Relaxed structures from a DFT study of F on O's site next to Si on La's site in La2O3 (P-3m1)

They can include metastable forms and reference structures, such as a clean host or a free molecule. Learned potentials proposed many of the starting structures, and made any amorphous part.

A periodic cell (FLa47O71Si, charge +2), relaxed in HSE06:
120
Lattice="0 13.5758 0 11.757 -6.7879 0 0 -6.7879 -12.2783" pbc="T T T"
Si 1.934 -5.663 -11.61
O 5.9 -7.938 -11.432
O 9.819 -7.94 -11.368
O 11.753 -4.489 -11.39
O 1.97 -1.1 -11.446
O 9.809 -1.118 -11.411
O 7.852 2.241 -11.372
O 3.908 2.297 -11.36
O 1.921 -7.272 -11.265
O 0.535 -4.866 -11.27
O 3.333 -4.859 -11.282
O 7.804 -4.549 -11.343
O 5.842 -1.165 -11.345
La 0.011 4.544 -10.759
La 7.835 -9.053 -10.749
La 5.789 -5.709 -10.684
La 9.794 -5.67 -10.737
La 0.08 -2.305 -10.705
La 3.828 -2.33 -10.699
La 7.848 -2.266 -10.745
La 1.954 1.132 -10.749
La 5.856 1.125 -10.728
La 9.808 1.14 -10.743
La 3.911 4.619 -10.698
O 9.992 -10.31 -9.339
O 5.667 -3.533 -9.301
O 1.939 3.646 -9.349
O 7.795 -6.789 -9.209
O 9.856 -3.32 -9.249
O 0.008 -0.017 -9.249
O 3.91 -0.032 -9.211
O 7.928 0.003 -9.235
O 5.856 3.404 -9.223
O 4.224 -6.999 -9.08
O 1.914 -3.006 -9.107
F 11.505 -0.129 -9.128
La 9.815 -7.882 -7.709
La 3.906 -4.554 -7.727
La 7.788 -4.572 -7.692
La 11.722 -4.457 -7.719
La 9.71 -1.166 -7.658
La 1.96 -1.099 -7.695
La 5.821 -1.142 -7.708
La 7.88 2.222 -7.7
La 3.982 2.273 -7.703
La 5.916 5.636 -7.678
La 2.053 5.655 -7.718
La 0.036 9.131 -7.708
O 9.783 -5.626 -7.078
O 7.762 -2.311 -7.077
O 5.91 1.112 -7.069
O 1.956 1.253 -7.1
O 7.934 4.466 -7.072
O 0.012 4.585 -7.059
O 1.937 7.913 -7.105
O 11.722 -9.031 -6.996
O 5.871 -5.646 -6.979
O 3.931 -2.29 -7.01
O 9.85 1.13 -7.038
O 3.924 4.491 -6.99
O 9.783 -7.884 -5.272
O 11.732 -4.488 -5.279
O 5.873 -1.138 -5.271
O 7.867 2.244 -5.253
O 1.987 5.672 -5.276
O 3.895 -4.559 -5.241
O 7.816 -4.527 -5.232
O 1.959 -1.091 -5.211
O 9.736 -1.144 -5.236
O 3.956 2.244 -5.248
O 5.927 5.635 -5.198
O 0.02 9.062 -5.245
La 1.954 1.185 -4.685
La 11.731 -9.035 -4.611
La 5.86 -5.672 -4.573
La 9.777 -5.645 -4.617
La 3.922 -2.288 -4.625
La 7.791 -2.279 -4.578
La 5.915 1.108 -4.608
La 9.826 1.133 -4.598
La 3.934 4.532 -4.6
La 7.885 4.504 -4.596
La 0.007 4.574 -4.643
La 1.953 7.908 -4.601
O 11.72 -6.752 -3.073
O 1.953 3.381 -3.11
O 9.833 3.443 -3.072
O 0.002 6.749 -3.083
O 5.837 -3.366 -3.042
O 9.83 -3.426 -3.043
O 3.935 0.009 -3.038
O 7.749 0.012 -3.017
O 5.855 3.327 -3.02
O 3.91 6.719 -3.029
O 7.912 6.813 -2.998
O 1.966 10.237 -3.047
La 1.965 -1.165 -1.751
La 11.71 -4.499 -1.734
La 3.953 2.259 -1.713
La 1.971 5.647 -1.556
La 9.799 5.683 -1.552
La 7.837 -4.545 -1.536
La 9.809 -1.152 -1.522
La 5.861 -1.121 -1.547
La 7.799 2.239 -1.505
La 11.749 2.283 -1.547
La 5.855 5.634 -1.505
La 3.91 9.081 -1.513
O 1.938 1.126 -1.007
O 7.844 -2.274 -0.896
O 9.795 1.127 -0.89
O 7.841 4.519 -0.876
O 1.949 7.93 -0.908
O 5.862 7.909 -0.874
O 0.083 11.351 -0.861
O 9.863 -5.587 -0.829
O 3.814 -2.207 -0.832
O 5.784 1.179 -0.806
O 0.005 4.434 -0.849
O 3.914 4.414 -0.839

A periodic cell (FLa47O71Si), relaxed in HSE06:
120
Lattice="0 13.5758 0 11.757 -6.7879 0 0 -6.7879 -12.2783" pbc="T T T"
F 3.908 -4.519 -11.456
O 1.942 -1.063 -11.459
O 5.929 -7.953 -11.426
O 9.86 -7.963 -11.357
O 7.845 -4.564 -11.355
O 11.746 -4.551 -11.419
O 9.713 -1.179 -11.421
O 5.848 -1.102 -11.364
O 3.903 2.339 -11.392
O 7.804 2.267 -11.376
O 0.288 -4.995 -11.318
O 1.684 6.16 -11.326
La 1.963 1.165 -10.751
La 7.859 -9.058 -10.74
La 5.891 -5.734 -10.685
La 9.816 -5.7 -10.727
La 0.099 -2.338 -10.691
La 7.783 -2.297 -10.745
La 11.682 -2.303 -10.747
La 3.847 -2.188 -10.698
La 9.725 1.077 -10.735
La 5.824 1.176 -10.729
La 3.903 4.639 -10.684
Si 1.209 -6.08 -10.353
O 11.624 -0.077 -9.428
O 9.954 -10.263 -9.288
O 5.772 -3.438 -9.261
O 3.894 0.014 -9.278
O 1.958 3.556 -9.339
O 4.312 -7.001 -9.157
O 7.836 -6.783 -9.227
O 9.856 -3.385 -9.232
O 1.962 -2.9 -9.165
O 0.01 0.011 -9.196
O 7.89 0.006 -9.206
O 5.836 3.407 -9.225
La 3.895 -4.507 -7.755
La 9.828 -7.908 -7.697
La 7.83 -4.556 -7.679
La 9.79 -1.153 -7.706
La 1.959 -1.061 -7.656
La 5.885 -1.149 -7.716
La 7.879 2.219 -7.702
La 0.001 2.3 -7.681
La 3.952 2.301 -7.681
La 5.912 5.646 -7.678
La 2.031 5.74 -7.738
La 0.058 9.113 -7.695
O 7.853 -2.298 -7.095
O 5.888 1.123 -7.08
O 9.878 1.126 -7.067
O 1.977 1.249 -7.06
O 7.909 4.464 -7.086
O 0.054 4.58 -7.088
O 11.754 -9.033 -6.979
O 5.866 -5.617 -7.016
O 9.805 -5.645 -7.041
O 3.934 -2.248 -7.025
O 3.902 4.529 -7.016
O 1.975 7.992 -6.967
O 9.755 -7.922 -5.289
O 5.953 -1.165 -5.343
O 9.79 -1.14 -5.278
O 7.881 2.234 -5.284
O 1.979 5.751 -5.329
O 3.934 -4.499 -5.239
O 7.831 -4.522 -5.229
O 1.955 -1.04 -5.152
O 0.012 2.275 -5.22
O 3.939 2.266 -5.214
O 5.925 5.659 -5.224
O 0.001 9.07 -5.191
La 11.735 -9.011 -4.569
La 5.858 -5.651 -4.594
La 9.798 -5.673 -4.581
La 7.86 -2.263 -4.598
La 3.954 -2.215 -4.6
La 5.904 1.081 -4.611
La 9.82 1.114 -4.6
La 7.852 4.488 -4.61
La 0.068 4.572 -4.622
La 3.89 4.574 -4.604
La 1.993 7.965 -4.585
La 1.986 1.209 -4.528
O 4.241 -0.102 -3.176
O 1.981 3.693 -3.23
O 11.481 -6.887 -3.081
O 7.828 -0.02 -3.078
O 3.925 6.78 -3.087
O 9.83 -3.428 -3.022
O 5.851 -3.337 -3.018
O 11.745 -0.079 -3.04
O 5.862 3.323 -3.039
O 9.754 3.399 -3.049
O 7.844 6.786 -3.007
O 1.975 10.275 -3.029
O 2.009 1.166 -1.864
La 4.01 2.295 -1.666
La 11.726 -4.595 -1.586
La 1.895 -1.112 -1.591
La 5.885 -1.132 -1.563
La 11.74 2.259 -1.561
La 9.737 5.643 -1.563
La 1.954 5.66 -1.577
La 7.823 -4.527 -1.549
La 9.851 -1.192 -1.522
La 7.832 2.228 -1.533
La 5.852 5.68 -1.539
La 3.898 9.139 -1.53
O 7.884 -2.276 -0.886
O 9.8 1.091 -0.894
O 3.908 4.497 -0.875
O 7.762 4.483 -0.88
O 11.756 4.513 -0.874
O 5.839 7.945 -0.889
O 1.965 7.965 -0.937
O 9.78 -5.64 -0.838
O 3.807 -2.147 -0.803
O 5.85 1.139 -0.835
O 0.037 4.374 -0.811

A periodic cell (FLa47O71Si, charge +2), relaxed in DD-r2SCAN (22.5% exact exchange):
120
Lattice="0 13.59 0 11.7693 -6.795 0 0 -6.795 -12.2225" pbc="T T T"
Si 1.938 -5.668 -11.544
O 5.904 -7.941 -11.383
O 1.972 -1.103 -11.391
O 9.834 -7.946 -11.314
O 7.811 -4.554 -11.294
O 11.766 -4.488 -11.33
O 5.847 -1.162 -11.297
O 9.825 -1.116 -11.349
O 7.866 2.244 -11.319
O 3.917 2.304 -11.308
O 1.924 -7.271 -11.195
O 0.543 -4.875 -11.201
O 3.333 -4.866 -11.22
La 7.845 -9.059 -10.693
La 9.803 -5.672 -10.683
La 0.08 -2.305 -10.656
La 3.836 -2.328 -10.652
La 7.851 -2.269 -10.689
La 1.961 1.136 -10.69
La 5.866 1.128 -10.678
La 9.823 1.143 -10.69
La 0.015 4.553 -10.705
La 3.918 4.625 -10.652
La 5.796 -5.711 -10.639
O 9.985 -10.303 -9.293
O 5.698 -3.517 -9.263
O 1.95 3.625 -9.302
O 7.801 -6.797 -9.178
O 9.856 -3.327 -9.208
O 0.015 -0.02 -9.208
O 3.91 -0.032 -9.18
O 7.927 0.002 -9.199
O 5.866 3.42 -9.19
O 1.925 -3.03 -9.057
F 11.534 -0.121 -9.084
O 4.218 -6.99 -9.038
La 9.827 -7.896 -7.686
La 3.903 -4.558 -7.709
La 7.798 -4.57 -7.671
La 11.739 -4.464 -7.697
La 1.964 -1.101 -7.663
La 5.833 -1.141 -7.686
La 7.889 2.232 -7.678
La 3.98 2.283 -7.683
La 2.055 5.671 -7.698
La 0.043 9.136 -7.688
La 9.723 -1.165 -7.633
La 5.923 5.649 -7.647
O 9.795 -5.633 -7.058
O 5.913 1.12 -7.051
O 1.961 1.25 -7.073
O 1.939 7.922 -7.071
O 11.736 -9.043 -6.973
O 5.878 -5.644 -6.958
O 3.939 -2.289 -6.987
O 7.775 -2.308 -7.047
O 9.861 1.132 -7.023
O 3.928 4.501 -6.968
O 7.939 4.476 -7.043
O 0.015 4.591 -7.044
O 11.746 -4.492 -5.255
O 9.796 -7.894 -5.246
O 3.9 -4.56 -5.221
O 7.828 -4.529 -5.209
O 1.962 -1.095 -5.182
O 5.882 -1.133 -5.245
O 9.752 -1.142 -5.214
O 7.876 2.249 -5.233
O 3.959 2.252 -5.224
O 5.931 5.648 -5.174
O 1.989 5.679 -5.25
O 0.018 9.07 -5.222
La 1.959 1.185 -4.66
La 11.744 -9.048 -4.589
La 5.867 -5.67 -4.552
La 9.788 -5.65 -4.6
La 3.931 -2.289 -4.605
La 7.806 -2.278 -4.555
La 5.921 1.116 -4.592
La 9.834 1.135 -4.577
La 3.938 4.54 -4.579
La 7.889 4.513 -4.57
La 0.009 4.578 -4.624
La 1.957 7.921 -4.575
O 11.742 -6.758 -3.059
O 1.955 3.382 -3.093
O 9.84 3.442 -3.053
O 0.003 6.756 -3.062
O 5.845 -3.368 -3.033
O 9.838 -3.423 -3.036
O 3.932 0.017 -3.033
O 7.774 0.015 -3.01
O 5.87 3.343 -3.017
O 3.913 6.74 -3.017
O 7.918 6.816 -2.99
O 1.965 10.237 -3.038
La 1.966 -1.16 -1.752
La 11.729 -4.504 -1.731
La 3.953 2.263 -1.711
La 1.971 5.656 -1.556
La 7.848 -4.545 -1.538
La 5.869 -1.12 -1.55
La 9.821 -1.149 -1.525
La 7.814 2.246 -1.51
La 11.764 2.284 -1.546
La 5.866 5.644 -1.512
La 9.812 5.689 -1.549
La 3.914 9.089 -1.517
O 1.941 1.127 -0.989
O 7.851 -2.273 -0.901
O 9.808 1.131 -0.89
O 7.854 4.528 -0.876
O 1.953 7.939 -0.905
O 5.872 7.921 -0.879
O 0.087 11.368 -0.86
O 9.878 -5.592 -0.83
O 3.818 -2.204 -0.838
O 5.79 1.183 -0.815
O 0.006 4.435 -0.848
O 3.919 4.42 -0.844

A periodic cell (FLa47O71Si), relaxed in DD-r2SCAN (22.5% exact exchange):
120
Lattice="0 13.59 0 11.7693 -6.795 0 0 -6.795 -12.2225" pbc="T T T"
O 5.921 -7.968 -11.372
O 11.75 -4.563 -11.362
F 3.902 -4.535 -11.402
O 9.722 -1.183 -11.363
O 1.938 -1.077 -11.402
O 9.86 -7.977 -11.3
O 0.286 -5.012 -11.261
O 7.844 -4.576 -11.302
O 5.845 -1.113 -11.309
O 3.9 2.332 -11.332
O 7.804 2.262 -11.323
O 1.681 6.161 -11.265
La 7.857 -9.074 -10.682
La 9.816 -5.712 -10.673
La 7.784 -2.305 -10.688
La 11.688 -2.315 -10.694
La 9.727 1.077 -10.683
La 1.956 1.155 -10.693
La 5.826 1.166 -10.674
La 5.887 -5.743 -10.635
La 0.09 -2.347 -10.639
La 3.846 -2.207 -10.648
La 3.896 4.637 -10.635
Si 1.205 -6.094 -10.307
O 11.641 -0.076 -9.382
O 1.949 3.537 -9.289
O 9.942 -10.278 -9.249
O 7.832 -6.802 -9.186
O 5.773 -3.451 -9.232
O 9.85 -3.396 -9.196
O 0.011 -0.004 -9.16
O 3.888 0.004 -9.226
O 7.882 -0.001 -9.174
O 5.841 3.409 -9.183
O 4.295 -7.006 -9.107
O 1.958 -2.931 -9.114
La 9.83 -7.927 -7.669
La 7.827 -4.567 -7.655
La 3.875 -4.533 -7.738
La 11.765 -4.502 -7.654
La 5.876 -1.158 -7.69
La 9.791 -1.161 -7.68
La 7.878 2.219 -7.675
La 3.943 2.295 -7.654
La 2.025 5.74 -7.706
La 0.056 9.109 -7.669
La 1.955 -1.073 -7.622
La 5.911 5.645 -7.644
O 7.849 -2.305 -7.072
O 5.884 1.118 -7.055
O 7.909 4.463 -7.054
O 0.042 4.576 -7.064
O 11.756 -9.054 -6.954
O 9.807 -5.66 -7.021
O 5.862 -5.629 -6.992
O 3.931 -2.266 -7.001
O 9.878 1.119 -7.046
O 1.969 1.239 -7.025
O 3.898 4.524 -6.987
O 1.964 7.984 -6.924
O 9.759 -7.936 -5.26
O 5.945 -1.171 -5.314
O 9.791 -1.147 -5.256
O 7.879 2.228 -5.257
O 1.971 5.739 -5.293
O 3.925 -4.517 -5.213
O 7.831 -4.534 -5.208
O 0.001 2.268 -5.198
O 3.934 2.26 -5.185
O 11.759 2.274 -5.165
O 5.919 5.659 -5.194
O 1.949 -1.056 -5.128
La 5.854 -5.66 -4.571
La 9.798 -5.685 -4.561
La 7.859 -2.273 -4.574
La 3.947 -2.234 -4.58
La 5.901 1.077 -4.59
La 9.821 1.108 -4.577
La 7.85 4.487 -4.58
La 0.052 4.564 -4.598
La 3.888 4.566 -4.578
La 11.739 -9.033 -4.545
La 1.977 1.197 -4.5
La 1.982 7.961 -4.549
O 4.209 -0.102 -3.155
O 1.967 3.66 -3.201
O 11.51 -6.89 -3.067
O 7.828 -0.027 -3.062
O 3.918 6.779 -3.063
O 5.852 -3.353 -3.012
O 9.828 -3.428 -3.022
O 11.748 -0.081 -3.027
O 5.87 3.332 -3.035
O 9.76 3.395 -3.035
O 7.848 6.786 -2.999
O 1.966 10.264 -3.022
O 2.004 1.158 -1.82
La 3.998 2.284 -1.664
La 11.739 -4.605 -1.584
La 7.823 -4.538 -1.55
La 1.894 -1.116 -1.591
La 5.882 -1.141 -1.56
La 11.745 2.253 -1.562
La 9.743 5.644 -1.558
La 1.948 5.656 -1.573
La 9.849 -1.197 -1.521
La 7.833 2.225 -1.533
La 5.852 5.676 -1.54
La 3.894 9.133 -1.528
O 7.88 -2.285 -0.886
O 9.802 1.086 -0.894
O 3.906 4.491 -0.875
O 7.768 4.484 -0.88
O 11.762 4.512 -0.875
O 5.84 7.944 -0.891
O 1.958 7.962 -0.934
O 9.784 -5.649 -0.841
O 3.804 -2.163 -0.805
O 5.847 1.134 -0.837
O 0.026 4.375 -0.809

A periodic cell (FLa47O71Si, charge +2), relaxed in r2SCAN:
120
Lattice="0 13.632 0 11.8057 -6.816 0 0 -6.816 -12.2535" pbc="T T T"
Si 1.944 -5.686 -11.564
O 5.921 -7.965 -11.411
O 11.802 -4.501 -11.359
O 1.979 -1.108 -11.42
O 9.857 -1.118 -11.378
O 9.863 -7.971 -11.344
O 7.836 -4.568 -11.323
O 5.866 -1.166 -11.327
O 3.929 2.311 -11.338
O 7.889 2.25 -11.348
O 1.93 -7.297 -11.211
O 0.542 -4.888 -11.218
O 3.347 -4.878 -11.237
La 7.869 -9.088 -10.719
La 5.814 -5.727 -10.665
La 9.834 -5.69 -10.71
La 0.079 -2.312 -10.683
La 3.849 -2.337 -10.679
La 7.876 -2.276 -10.715
La 1.966 1.14 -10.716
La 5.884 1.131 -10.704
La 9.854 1.148 -10.715
La 0.017 4.569 -10.731
La 3.928 4.639 -10.679
O 10.012 -10.333 -9.317
O 5.718 -3.527 -9.287
O 1.956 3.633 -9.327
O 7.825 -6.819 -9.2
O 9.885 -3.337 -9.23
O 0.015 -0.021 -9.234
O 3.922 -0.032 -9.203
O 7.951 0 -9.221
O 5.884 3.431 -9.213
O 4.232 -7.013 -9.059
O 1.931 -3.036 -9.08
F 11.573 -0.119 -9.103
La 9.857 -7.921 -7.708
La 3.915 -4.572 -7.733
La 7.822 -4.584 -7.693
La 11.774 -4.478 -7.719
La 9.753 -1.168 -7.654
La 1.97 -1.104 -7.684
La 5.851 -1.144 -7.708
La 7.914 2.239 -7.7
La 3.993 2.289 -7.705
La 2.06 5.689 -7.722
La 5.942 5.666 -7.668
La 0.043 9.162 -7.712
O 9.826 -5.651 -7.077
O 7.798 -2.315 -7.064
O 5.932 1.124 -7.069
O 1.966 1.254 -7.091
O 7.963 4.49 -7.059
O 0.015 4.605 -7.061
O 1.946 7.947 -7.092
O 11.772 -9.072 -6.992
O 5.896 -5.661 -6.976
O 3.952 -2.297 -7.006
O 9.891 1.136 -7.04
O 3.939 4.515 -6.987
O 9.826 -7.918 -5.26
O 11.782 -4.506 -5.269
O 5.899 -1.136 -5.258
O 1.995 5.697 -5.266
O 3.911 -4.575 -5.236
O 7.852 -4.543 -5.222
O 1.968 -1.098 -5.195
O 9.782 -1.146 -5.227
O 3.972 2.259 -5.238
O 7.901 2.256 -5.246
O 5.95 5.665 -5.185
O 0.019 9.098 -5.238
La 1.964 1.189 -4.672
La 11.78 -9.077 -4.601
La 5.884 -5.687 -4.562
La 9.818 -5.668 -4.61
La 3.943 -2.297 -4.616
La 7.829 -2.285 -4.565
La 5.94 1.119 -4.602
La 9.865 1.139 -4.587
La 7.914 4.526 -4.58
La 0.009 4.594 -4.634
La 3.95 4.555 -4.59
La 1.963 7.945 -4.586
O 11.777 -6.777 -3.065
O 1.961 3.393 -3.102
O 9.873 3.453 -3.063
O 0.004 6.778 -3.073
O 5.862 -3.379 -3.043
O 9.867 -3.434 -3.042
O 3.945 0.018 -3.037
O 7.795 0.015 -3.016
O 5.89 3.353 -3.023
O 3.923 6.76 -3.025
O 7.946 6.838 -2.995
O 1.971 10.266 -3.045
La 1.972 -1.163 -1.76
La 11.765 -4.518 -1.737
La 3.965 2.269 -1.717
La 5.887 -1.123 -1.556
La 11.801 2.292 -1.552
La 1.978 5.674 -1.563
La 9.843 5.708 -1.556
La 7.873 -4.56 -1.544
La 9.85 -1.154 -1.532
La 7.837 2.252 -1.516
La 5.885 5.66 -1.518
La 3.926 9.117 -1.523
O 1.947 1.131 -0.988
O 7.874 -2.281 -0.903
O 9.839 1.134 -0.894
O 0.007 4.45 -0.851
O 7.879 4.542 -0.879
O 5.89 7.945 -0.883
O 1.958 7.963 -0.906
O 0.088 11.405 -0.862
O 9.91 -5.609 -0.831
O 3.83 -2.211 -0.841
O 5.808 1.187 -0.817
O 3.932 4.434 -0.848

A periodic cell (FLa47O71Si), relaxed in r2SCAN:
120
Lattice="0 13.632 0 11.8057 -6.816 0 0 -6.816 -12.2535" pbc="T T T"
O 5.938 -7.993 -11.4
F 3.904 -4.554 -11.425
O 11.786 -4.577 -11.391
O 9.754 -1.186 -11.391
O 1.943 -1.081 -11.431
O 3.913 2.34 -11.362
O 7.828 2.268 -11.351
O 9.892 -8.002 -11.329
O 0.29 -5.018 -11.287
O 7.867 -4.59 -11.331
O 5.863 -1.117 -11.338
O 1.695 6.179 -11.292
La 7.882 -9.102 -10.707
La 5.904 -5.76 -10.661
La 9.846 -5.729 -10.699
La 0.089 -2.355 -10.666
La 7.81 -2.312 -10.713
La 11.726 -2.321 -10.719
La 3.858 -2.214 -10.674
La 9.758 1.081 -10.708
La 1.963 1.159 -10.718
La 5.844 1.169 -10.7
La 3.907 4.65 -10.662
Si 1.214 -6.109 -10.331
O 11.677 -0.076 -9.399
O 9.97 -10.308 -9.271
O 5.79 -3.462 -9.254
O 3.898 0.004 -9.253
O 1.956 3.544 -9.314
O 7.855 -6.824 -9.211
O 9.881 -3.408 -9.219
O 0.012 -0.004 -9.181
O 7.906 -0.001 -9.197
O 5.858 3.42 -9.204
O 4.304 -7.026 -9.131
O 1.964 -2.943 -9.139
La 3.889 -4.546 -7.76
La 9.86 -7.953 -7.691
La 7.851 -4.582 -7.677
La 11.801 -4.517 -7.676
La 5.896 -1.162 -7.711
La 9.822 -1.164 -7.701
La 7.901 2.225 -7.697
La 3.955 2.303 -7.676
La 5.928 5.661 -7.666
La 2.03 5.758 -7.728
La 0.054 9.137 -7.691
La 1.96 -1.076 -7.644
O 7.874 -2.313 -7.089
O 5.901 1.12 -7.073
O 9.907 1.123 -7.062
O 7.932 4.477 -7.07
O 0.042 4.588 -7.082
O 11.792 -9.082 -6.972
O 9.836 -5.678 -7.04
O 5.88 -5.647 -7.01
O 3.943 -2.273 -7.019
O 1.976 1.243 -7.041
O 3.91 4.539 -7.005
O 1.97 8.01 -6.945
O 9.79 -7.961 -5.273
O 5.964 -1.175 -5.327
O 9.822 -1.151 -5.269
O 7.902 2.235 -5.27
O 1.977 5.757 -5.307
O 3.938 -4.53 -5.227
O 7.854 -4.549 -5.221
O 0 2.275 -5.212
O 3.947 2.267 -5.199
O 11.795 2.281 -5.181
O 5.938 5.676 -5.207
O 1.954 -1.059 -5.142
La 11.776 -9.061 -4.555
La 5.872 -5.678 -4.581
La 9.829 -5.702 -4.571
La 7.883 -2.281 -4.584
La 3.959 -2.241 -4.59
La 5.919 1.08 -4.599
La 9.851 1.111 -4.587
La 7.874 4.501 -4.59
La 0.052 4.577 -4.608
La 3.9 4.581 -4.587
La 1.989 7.987 -4.561
La 1.983 1.201 -4.514
O 4.22 -0.102 -3.165
O 1.973 3.669 -3.214
O 11.547 -6.91 -3.075
O 7.851 -0.028 -3.07
O 3.929 6.801 -3.072
O 5.87 -3.363 -3.018
O 9.856 -3.439 -3.029
O 11.785 -0.082 -3.034
O 5.89 3.342 -3.04
O 9.79 3.406 -3.043
O 7.873 6.806 -3.004
O 1.972 10.294 -3.031
O 2.011 1.163 -1.812
La 4.011 2.292 -1.666
La 7.848 -4.552 -1.556
La 11.775 -4.618 -1.589
La 1.9 -1.12 -1.596
La 5.9 -1.145 -1.566
La 11.782 2.26 -1.568
La 1.954 5.676 -1.578
La 9.774 5.662 -1.564
La 9.879 -1.201 -1.528
La 7.857 2.233 -1.539
La 5.871 5.693 -1.547
La 3.907 9.161 -1.535
O 7.904 -2.292 -0.888
O 9.832 1.09 -0.897
O 3.917 4.506 -0.878
O 7.794 4.498 -0.881
O 11.799 4.526 -0.876
O 1.964 7.987 -0.935
O 5.858 7.968 -0.894
O 9.815 -5.667 -0.842
O 3.817 -2.17 -0.809
O 5.866 1.136 -0.839
O 0.026 4.39 -0.814
